Relaxed structures from a DFT study of interstitial H in amorphous InGaZnO4 of low density (4.75 g/cm³)

They can include metastable forms and reference structures, such as a clean host or a free molecule. Learned potentials proposed many of the starting structures, and made any amorphous part.

A periodic cell (Ga24HIn24O96Zn24, charge -1), relaxed in r2SCAN:
169
Lattice="13.6523 0 0 0 13.6523 0 0 0 13.6523" pbc="T T T"
O 0.679 0.455 0.008
In 5.723 2.584 0.006
Zn 7.855 5.137 0.141
In 10.951 9.64 0.135
In 12.788 12.775 0.249
O 6.065 0.588 0.37
O 9.724 5.108 0.599
O 11.432 7.738 0.583
O 12.644 10.713 0.605
O 8.792 9.63 0.779
In 2.002 1.862 0.924
O 1.848 6.136 0.938
O 7.521 7.036 1.036
O 6.637 4.048 1.146
Zn 9.388 13.488 1.075
In 5.361 7.759 1.167
Ga 0.372 5.049 1.266
Ga 7.39 10.793 1.262
O 3.488 8.705 1.49
O 11.262 13.519 1.455
O 4.091 2.172 1.58
O 0.69 3.295 1.685
O 0.467 8.586 1.842
Zn 4.988 0.25 1.944
Ga 2.018 7.662 1.976
O 8.239 12.127 2.102
O 6.079 9.88 2.224
Ga 13.64 10.382 2.231
O 3.77 12.452 2.201
Ga 9.835 5.022 2.413
O 13.635 12.348 2.376
In 12.297 7.673 2.543
O 8.968 0.995 2.631
In 3.983 10.418 2.573
Zn 8.435 7.302 2.682
Zn 10.642 1.78 2.808
O 13.326 5.86 2.76
Ga 6.467 4.565 2.873
O 1.875 1.265 2.976
O 10.405 6.739 2.997
O 10.735 3.647 3.099
O 1.803 10.65 3.055
In 1.898 12.876 3.062
O 5.547 7.414 3.237
Zn 12.027 13.051 3.233
O 8.116 5.375 3.272
O 12.235 9.728 3.32
O 6.236 0.425 3.449
O 4.685 4.868 3.385
Ga 7.922 13.368 3.419
In 3.544 3.047 3.468
O 2.389 6.879 3.625
In 0.298 2.493 3.776
O 12.189 1.306 3.851
Zn 6.662 8.993 3.858
Ga 4.158 6.545 4.097
O 6.853 3.396 4.245
O 1.905 3.84 4.278
O 8.422 8.217 4.321
In 0.825 5.644 4.543
Ga 6.163 1.77 4.68
O 3.829 10.05 4.713
Zn 11.232 3.92 4.948
Ga 2.097 10.635 4.926
O 4.34 1.839 4.95
O 11.453 12.52 5.026
O 13.148 4.021 5.087
In 10.259 7.172 5.088
O 12.335 7.46 5.119
O 2.032 12.499 5.138
O 8.214 12.683 5.089
Zn 12.627 9.524 5.163
In 7.966 4.646 5.548
O 9.969 5.174 5.662
O 6.369 9.469 5.692
O 4.092 7.211 5.81
O 0.852 9.77 5.83
Ga 9.828 12.128 5.764
O 0.207 1.162 5.928
In 11.807 0.719 6.112
Ga 4.629 9.008 6.06
O 7.066 1.679 6.235
Zn 7.525 7.858 6.19
O 11.322 2.687 6.523
O 6.822 6.095 6.502
O 0.982 6.241 6.506
Ga 1.388 13.518 6.555
Zn 13.414 3.078 6.747
Ga 4.271 1.284 6.773
O 9.413 7.856 6.818
O 9.511 10.703 6.815
H 5.076 13.599 6.897
O 9.885 0 6.984
O 12.209 9.461 7.082
In 7.713 13.643 7.092
In 13.046 7.418 7.195
Zn 7.655 10.182 7.233
O 2.576 1 7.381
O 8.27 3.789 7.435
In 2.619 7.276 7.475
O 4.966 2.787 7.576
Zn 10.104 3.574 7.743
O 3.858 9.038 7.718
O 0.793 12.327 7.807
In 0.481 10.256 7.893
O 6.993 11.904 7.868
Ga 6.79 2.821 7.958
O 6.964 8.587 8.156
O 0.957 8.296 8.341
In 10.936 10.546 8.394
O 0.441 3.081 8.477
O 11.569 6.602 8.481
Ga 9.908 7.458 8.479
O 12.222 0.674 8.606
O 2.94 5.587 8.601
In 6.744 6.37 8.589
Zn 4.212 4.177 8.684
O 7.46 1.323 8.843
Zn 10.332 0.18 8.868
Zn 1.835 1.712 9.004
Zn 1.368 4.674 9.14
O 6.184 4.35 9.236
Zn 5.241 8.986 9.157
O 11.162 3.754 9.3
O 8.733 6.35 9.372
O 12.78 10.897 9.395
O 10.094 8.983 9.494
Zn 12.525 2.393 9.599
O 10.007 12.001 9.577
In 13.302 12.848 9.671
O 2.91 3.126 9.8
In 6.599 11.834 9.834
Ga 11.742 5.377 9.886
O 5.441 7.194 9.995
O 1.178 0.413 10.325
O 13.524 5.292 10.342
O 5.073 10.523 10.34
O 9.958 0.925 10.597
In 8.001 1.342 10.861
Ga 9.299 9.694 10.971
O 7.734 10.546 11.016
Zn 6.388 4.147 11.128
Ga 8.999 6.347 11.178
O 6.606 13.412 11.16
O 13.396 2.619 11.446
O 10.743 5.846 11.4
In 10.355 12.694 11.549
Ga 3.122 3.246 11.579
Zn 5.675 6.935 11.811
O 12.419 13.058 11.807
Ga 0.782 1.151 11.946
Ga 0.136 4.374 11.924
O 7.449 5.702 11.951
O 9.062 8.061 11.975
Zn 5.978 10.181 11.981
O 7.273 2.744 12.124
O 10.446 10.62 12.085
O 4.744 3.751 12.213
O 1.967 4.585 12.17
O 2.484 1.836 12.539
Ga 6.936 13.054 12.939
O 8.795 13.302 12.931
O 6.239 8.577 12.966
Zn 3.068 5.703 13.21
Zn 11.225 6.007 13.33
O 12.956 5.073 13.402
O 4.733 6.415 13.375
Ga 8.006 8.291 13.439
O 6.385 11.404 13.494

A periodic cell (Ga24HIn24O96Zn24, charge -1), relaxed in HSE06:
169
Lattice="13.6523 0 0 0 13.6523 0 0 0 13.6523" pbc="T T T"
O 0.703 0.45 0.005
Zn 7.859 5.143 0.15
In 10.952 9.643 0.114
In 12.801 12.785 0.239
O 6.041 0.592 0.356
O 9.73 5.113 0.604
O 11.438 7.754 0.572
O 12.61 10.734 0.62
O 8.791 9.635 0.778
In 2.003 1.862 0.942
O 1.824 6.163 0.928
O 7.511 7.044 1.026
O 6.644 4.027 1.145
Zn 9.397 13.472 1.089
In 5.349 7.78 1.156
Ga 0.368 5.066 1.27
Ga 7.393 10.799 1.268
O 11.285 13.574 1.425
O 3.485 8.728 1.497
O 4.079 2.179 1.598
O 0.687 3.307 1.671
O 0.467 8.598 1.83
Zn 4.986 0.254 1.952
Ga 2.016 7.679 1.974
O 8.246 12.118 2.122
O 6.072 9.906 2.231
Ga 13.633 10.385 2.228
O 3.758 12.456 2.224
Ga 9.855 5.026 2.416
O 13.643 12.343 2.365
In 12.296 7.684 2.526
In 3.976 10.429 2.585
O 9.005 0.973 2.655
Zn 10.676 1.798 2.73
Zn 8.433 7.284 2.676
O 13.336 5.882 2.77
Ga 6.492 4.538 2.873
O 1.84 1.253 2.969
O 10.415 6.747 2.991
O 10.768 3.653 3.081
O 1.795 10.655 3.068
In 1.889 12.874 3.076
O 8.13 5.359 3.249
O 5.536 7.433 3.211
Zn 12.028 13.054 3.196
O 12.25 9.711 3.324
O 6.259 0.44 3.44
O 4.72 4.867 3.398
Ga 7.936 13.364 3.433
In 3.57 3.066 3.472
O 2.401 6.86 3.599
In 0.299 2.519 3.728
O 12.209 1.313 3.826
Zn 6.657 9.003 3.857
Ga 4.169 6.55 4.08
O 1.914 3.843 4.231
O 6.878 3.394 4.261
O 8.408 8.201 4.314
In 0.844 5.631 4.538
Ga 6.173 1.769 4.682
O 3.82 10.062 4.718
O 4.351 1.853 4.939
Zn 11.257 3.931 4.943
Ga 2.091 10.644 4.934
O 11.402 12.529 4.974
O 13.179 3.991 5.088
In 10.242 7.178 5.08
O 2.008 12.502 5.146
O 8.211 12.688 5.107
O 12.296 7.477 5.154
Zn 12.644 9.511 5.175
In 7.975 4.645 5.563
O 9.963 5.177 5.61
O 6.359 9.462 5.695
O 4.086 7.216 5.789
O 0.854 9.79 5.85
Ga 9.817 12.116 5.776
In 11.756 0.729 5.992
O 0.153 1.097 5.978
Ga 4.619 9.008 6.055
O 7.041 1.65 6.247
Zn 7.512 7.853 6.197
O 11.316 2.669 6.507
O 6.835 6.079 6.521
O 0.973 6.286 6.465
Ga 1.373 13.492 6.59
Ga 4.259 1.281 6.763
Zn 13.417 2.996 6.751
O 9.403 7.839 6.814
O 9.52 10.707 6.842
H 5.038 13.577 6.873
O 9.905 13.649 6.987
O 12.221 9.473 7.106
In 7.732 13.647 7.109
In 13.038 7.426 7.199
Zn 7.645 10.194 7.246
O 2.559 1.01 7.366
O 8.281 3.747 7.416
In 2.61 7.27 7.459
O 4.96 2.777 7.571
O 3.844 9.018 7.708
Zn 10.11 3.527 7.761
Ga 6.781 2.816 7.95
In 0.49 10.245 7.919
O 6.995 11.924 7.887
O 0.854 12.296 7.864
O 6.945 8.587 8.151
O 0.955 8.284 8.335
In 10.955 10.536 8.42
O 0.449 3.072 8.486
O 11.565 6.608 8.483
Ga 9.903 7.461 8.475
O 2.925 5.575 8.56
In 6.74 6.379 8.595
O 12.257 0.663 8.722
Zn 4.209 4.171 8.677
O 7.446 1.324 8.839
Zn 10.389 0.152 8.879
Zn 1.849 1.703 9.017
Zn 1.367 4.665 9.148
O 6.187 4.35 9.221
Zn 5.213 8.976 9.16
O 11.172 3.754 9.305
O 8.722 6.363 9.371
O 12.8 10.896 9.411
O 10.082 8.981 9.493
Zn 12.541 2.393 9.637
O 10.032 11.983 9.587
In 13.335 12.83 9.719
O 2.923 3.125 9.816
In 6.554 11.832 9.834
Ga 11.737 5.381 9.884
O 5.438 7.184 9.995
O 13.513 5.289 10.347
O 5.048 10.523 10.345
O 1.211 0.401 10.36
O 9.924 0.894 10.602
In 7.986 1.33 10.841
Ga 9.274 9.696 10.96
O 7.707 10.537 10.98
Zn 6.4 4.137 11.118
Ga 8.99 6.355 11.173
O 6.608 13.4 11.159
O 10.731 5.854 11.391
O 13.425 2.625 11.476
Ga 3.135 3.27 11.59
In 10.345 12.687 11.552
Zn 5.687 6.947 11.816
O 12.398 13.02 11.829
Ga 0.145 4.386 11.929
O 7.451 5.696 11.949
Ga 0.829 1.17 11.959
O 9.036 8.064 11.968
Zn 5.967 10.198 11.989
O 7.27 2.72 12.106
O 1.976 4.62 12.136
O 10.412 10.611 12.084
O 4.763 3.746 12.215
O 2.497 1.878 12.571
Ga 6.938 13.062 12.94
O 8.795 13.272 12.949
O 6.237 8.591 12.972
Zn 3.03 5.77 13.186
Zn 11.225 6.01 13.319
O 12.962 5.08 13.404
O 4.704 6.457 13.367
Ga 8.001 8.303 13.442
O 6.395 11.414 13.499
In 5.732 2.581 13.648

A periodic cell (Ga24HIn24O96Zn24, charge -1), relaxed in r2SCAN:
169
Lattice="13.6523 0 0 0 13.6523 0 0 0 13.6523" pbc="T T T"
O 0.622 0.516 0.091
Zn 7.835 5.119 0.117
In 11.024 9.612 0.205
O 6.184 0.522 0.293
O 1.751 6.509 0.525
In 12.73 12.867 0.479
O 9.723 5.076 0.564
O 11.522 7.687 0.602
O 12.673 10.767 0.643
In 2.081 1.858 0.716
O 8.884 9.552 0.797
O 7.521 6.997 1.002
In 5.374 7.825 1.028
O 6.691 3.932 1.119
Ga 0.623 5.17 1.125
Ga 7.484 10.74 1.238
Zn 9.318 13.44 1.25
O 4.14 2.033 1.444
O 1.811 3.786 1.425
O 3.509 8.782 1.388
O 11.199 13.575 1.698
Zn 5.031 0.185 1.8
Ga 2.045 7.748 1.845
O 0.456 8.593 2.031
O 3.728 12.478 2.044
O 6.098 9.846 2.113
Ga 13.603 10.396 2.28
O 8.269 11.995 2.256
Ga 9.833 4.931 2.37
In 4.014 10.47 2.469
O 13.529 12.368 2.547
O 13.4 5.766 2.633
In 12.306 7.596 2.607
Zn 8.416 7.215 2.668
O 1.682 1.343 2.802
O 8.916 0.88 2.863
Zn 10.635 1.649 2.891
Ga 6.489 4.35 2.867
O 1.803 10.74 2.921
In 1.878 12.953 2.934
O 10.401 6.615 2.999
In 3.316 3.224 3.081
O 10.674 3.536 3.085
O 5.542 7.385 3.086
O 4.732 4.8 3.309
O 8.086 5.26 3.282
O 12.135 9.759 3.296
O 6.175 0.245 3.384
O 2.436 6.696 3.356
Zn 11.938 12.964 3.492
Ga 7.871 13.212 3.583
Zn 6.652 8.904 3.773
Ga 4.183 6.505 3.944
O 12.158 1.24 4.052
In 0.358 2.288 4.176
O 6.865 3.204 4.304
O 8.451 8.175 4.277
O 1.877 3.749 4.399
In 0.844 5.57 4.425
Ga 5.933 1.642 4.504
O 3.799 10.046 4.575
O 4.122 1.993 4.651
Ga 2.103 10.7 4.782
Zn 11.171 3.895 4.899
O 12.292 7.463 5.013
O 2.119 12.568 5.016
O 13.085 4.048 5.087
In 10.206 7.142 5.084
Zn 12.584 9.558 5.115
O 11.31 12.521 5.316
O 8.081 12.67 5.328
In 7.883 4.754 5.489
O 6.303 9.435 5.542
O 4.048 7.179 5.657
O 0.862 9.822 5.683
O 9.938 5.147 5.753
Ga 4.606 8.983 5.907
O 0.308 1.176 6.009
Ga 9.679 12.2 6.133
O 5.901 0.969 6.241
In 11.834 0.747 6.25
Zn 7.63 8.263 6.322
O 0.993 6.231 6.358
Ga 4.192 1.806 6.515
O 11.31 2.729 6.511
O 7.003 6.296 6.547
Ga 1.546 13.528 6.494
Zn 13.268 3.306 6.842
O 9.53 8.01 6.823
O 12.293 9.45 7.026
O 9.622 0.212 7.122
O 8.161 3.486 7.131
In 13.072 7.4 7.082
In 7.49 0.149 7.212
O 2.808 0.968 7.335
O 4.949 3.268 7.316
In 2.633 7.244 7.336
O 9.492 10.905 7.387
Zn 10.016 3.676 7.607
O 3.832 9.043 7.572
O 0.834 12.337 7.667
In 0.682 10.22 7.769
Ga 6.643 3.144 8.08
O 1.003 8.238 8.205
O 6.971 8.734 8.203
O 12.218 0.764 8.44
O 11.623 6.539 8.391
O 0.482 3.102 8.461
Ga 10.016 7.477 8.451
Zn 7.882 10.406 8.523
In 11.234 10.472 8.516
O 6.992 12.214 8.481
In 6.78 6.582 8.593
Zn 4.171 4.372 8.716
O 2.858 5.694 8.65
O 7.13 1.546 8.816
Zn 10.336 0.292 8.886
Zn 1.874 1.653 8.97
Zn 5.129 9.105 9.08
O 11.106 3.755 9.179
Zn 1.354 4.702 9.185
O 6.174 4.527 9.281
O 8.787 6.412 9.352
O 13.167 10.724 9.405
H 7.146 12.492 9.411
Zn 12.534 2.429 9.532
In 13.208 12.779 9.463
O 10.383 8.898 9.578
O 10.977 12.233 9.645
O 2.998 3.081 9.684
Ga 11.728 5.341 9.836
O 5.351 7.276 9.904
In 4.65 12.569 9.931
O 0.97 0.418 10.213
O 13.484 5.253 10.336
O 5.04 10.517 10.356
O 8.034 10.437 10.52
O 9.758 0.847 10.588
In 7.805 1.328 10.769
Ga 9.509 9.581 11.042
O 6.66 13.268 11.092
Zn 6.315 4.242 11.197
Ga 9.053 6.303 11.169
O 13.257 2.583 11.407
O 10.78 5.761 11.395
Ga 3.076 3.139 11.489
Zn 6.401 10.297 11.644
In 10.457 12.769 11.637
Zn 5.668 7.092 11.714
Ga 0.46 0.983 11.913
Ga 0.123 4.296 11.893
O 7.467 5.736 11.921
O 1.967 4.556 11.996
O 9.209 7.99 12.024
O 12.471 13.292 12.039
O 7.242 2.779 12.062
O 10.526 10.641 12.142
O 4.673 3.684 12.195
O 2.329 1.71 12.313
O 6.377 8.636 12.807
Ga 7.084 13.011 12.852
Zn 3.071 5.702 13.053
O 8.936 13.234 13.057
O 4.744 6.455 13.251
O 6.672 11.313 13.349
O 13.002 4.9 13.446
Zn 11.296 5.942 13.35
Ga 8.069 8.244 13.428
In 5.738 2.51 13.592

A periodic cell (Ga24HIn24O96Zn24, charge -1), relaxed in HSE06:
169
Lattice="13.6523 0 0 0 13.6523 0 0 0 13.6523" pbc="T T T"
O 0.651 0.488 0.098
Zn 7.845 5.123 0.124
In 11.03 9.62 0.19
O 6.173 0.526 0.292
O 1.727 6.515 0.528
In 12.738 12.878 0.503
O 9.731 5.079 0.576
O 11.521 7.707 0.601
In 2.074 1.859 0.726
O 12.655 10.782 0.654
O 8.887 9.563 0.788
O 7.52 7.005 0.994
In 5.366 7.837 1.012
O 6.694 3.923 1.117
Ga 0.616 5.17 1.135
Ga 7.482 10.743 1.236
Zn 9.331 13.429 1.262
O 4.128 2.039 1.444
O 1.784 3.774 1.435
O 3.504 8.789 1.389
O 11.212 13.588 1.707
Zn 5.028 0.189 1.809
Ga 2.038 7.754 1.84
O 0.453 8.599 2.024
O 6.091 9.855 2.108
O 3.728 12.469 2.055
Ga 13.598 10.396 2.277
O 8.26 11.994 2.26
Ga 9.847 4.932 2.378
In 4.01 10.468 2.467
O 13.407 5.787 2.642
In 12.306 7.608 2.602
O 13.536 12.363 2.555
Zn 8.427 7.199 2.66
O 1.675 1.325 2.802
O 8.936 0.866 2.881
Zn 10.65 1.659 2.879
Ga 6.498 4.346 2.863
O 1.799 10.74 2.92
In 1.881 12.944 2.928
O 10.411 6.619 2.997
In 3.33 3.225 3.075
O 10.691 3.542 3.084
O 5.531 7.388 3.056
O 4.741 4.796 3.3
O 8.095 5.251 3.275
O 2.44 6.685 3.333
O 12.145 9.749 3.298
O 6.191 0.265 3.383
Zn 11.951 12.979 3.503
Ga 7.878 13.21 3.589
Zn 6.646 8.9 3.764
Ga 4.184 6.504 3.922
O 12.174 1.25 4.058
In 0.377 2.276 4.177
O 6.868 3.219 4.312
O 8.444 8.165 4.267
O 1.887 3.739 4.376
In 0.863 5.553 4.412
Ga 5.946 1.652 4.507
O 3.792 10.05 4.566
O 4.139 2.008 4.651
Ga 2.103 10.708 4.775
Zn 11.198 3.904 4.898
O 12.26 7.483 5.032
O 2.126 12.572 5.006
O 13.115 4.031 5.085
In 10.192 7.149 5.077
Zn 12.591 9.552 5.123
O 11.307 12.55 5.335
O 8.09 12.665 5.33
In 7.894 4.755 5.494
O 6.286 9.416 5.532
O 4.034 7.178 5.631
O 9.936 5.153 5.715
O 0.862 9.85 5.686
Ga 4.592 8.976 5.895
O 0.322 1.167 6.006
In 11.847 0.756 6.244
O 5.909 0.968 6.234
Ga 9.681 12.216 6.152
O 0.982 6.268 6.314
Zn 7.616 8.252 6.32
Ga 4.204 1.8 6.51
O 11.322 2.727 6.508
Ga 1.565 13.524 6.49
O 7.004 6.278 6.555
Zn 13.285 3.284 6.841
O 9.523 7.998 6.821
O 12.301 9.457 7.044
O 9.594 0.216 7.14
O 8.165 3.503 7.138
In 13.065 7.406 7.077
In 7.473 0.132 7.216
O 2.824 0.961 7.334
O 4.955 3.253 7.321
In 2.624 7.234 7.314
O 9.522 10.925 7.412
Zn 10.022 3.646 7.615
O 3.82 9.021 7.556
O 0.873 12.326 7.665
In 0.686 10.21 7.765
Ga 6.649 3.145 8.079
O 1.003 8.232 8.183
O 6.964 8.734 8.198
O 12.225 0.758 8.423
O 11.628 6.553 8.397
Ga 10.02 7.489 8.45
O 0.492 3.096 8.469
Zn 7.882 10.41 8.524
In 11.254 10.475 8.538
O 6.97 12.201 8.456
O 2.85 5.676 8.603
In 6.79 6.586 8.591
Zn 4.174 4.364 8.713
O 7.13 1.545 8.803
Zn 10.35 0.264 8.888
Zn 1.889 1.653 8.983
Zn 5.113 9.091 9.076
O 11.117 3.762 9.181
Zn 1.363 4.696 9.212
O 6.18 4.524 9.276
O 8.787 6.435 9.354
O 13.195 10.735 9.395
H 7.039 12.482 9.388
In 13.237 12.781 9.42
Zn 12.545 2.433 9.538
O 10.383 8.91 9.577
O 3.004 3.086 9.703
O 11.031 12.235 9.668
Ga 11.729 5.349 9.837
O 5.361 7.258 9.894
In 4.493 12.527 10.057
O 0.952 0.417 10.227
O 13.479 5.244 10.346
O 4.998 10.486 10.38
O 8.027 10.42 10.52
O 9.724 0.808 10.579
In 7.781 1.296 10.75
Ga 9.504 9.58 11.043
O 6.635 13.263 11.107
Zn 6.335 4.221 11.191
Ga 9.049 6.309 11.166
O 13.255 2.581 11.424
O 10.775 5.772 11.388
Ga 3.081 3.144 11.507
Zn 6.393 10.311 11.643
In 10.466 12.778 11.647
Zn 5.676 7.113 11.709
Ga 0.446 0.977 11.93
Ga 0.123 4.292 11.902
O 7.475 5.725 11.92
O 7.243 2.745 12.045
O 1.968 4.568 11.98
O 9.196 7.993 12.021
O 10.52 10.641 12.137
O 12.441 13.325 12.102
O 4.689 3.658 12.195
O 2.308 1.734 12.329
O 6.381 8.643 12.816
Ga 7.087 13.018 12.859
Zn 3.034 5.764 13.02
O 8.94 13.22 13.067
O 4.714 6.495 13.231
Zn 11.299 5.948 13.348
O 13.006 4.899 13.45
Ga 8.07 8.254 13.431
O 6.674 11.323 13.353
In 5.751 2.505 13.589
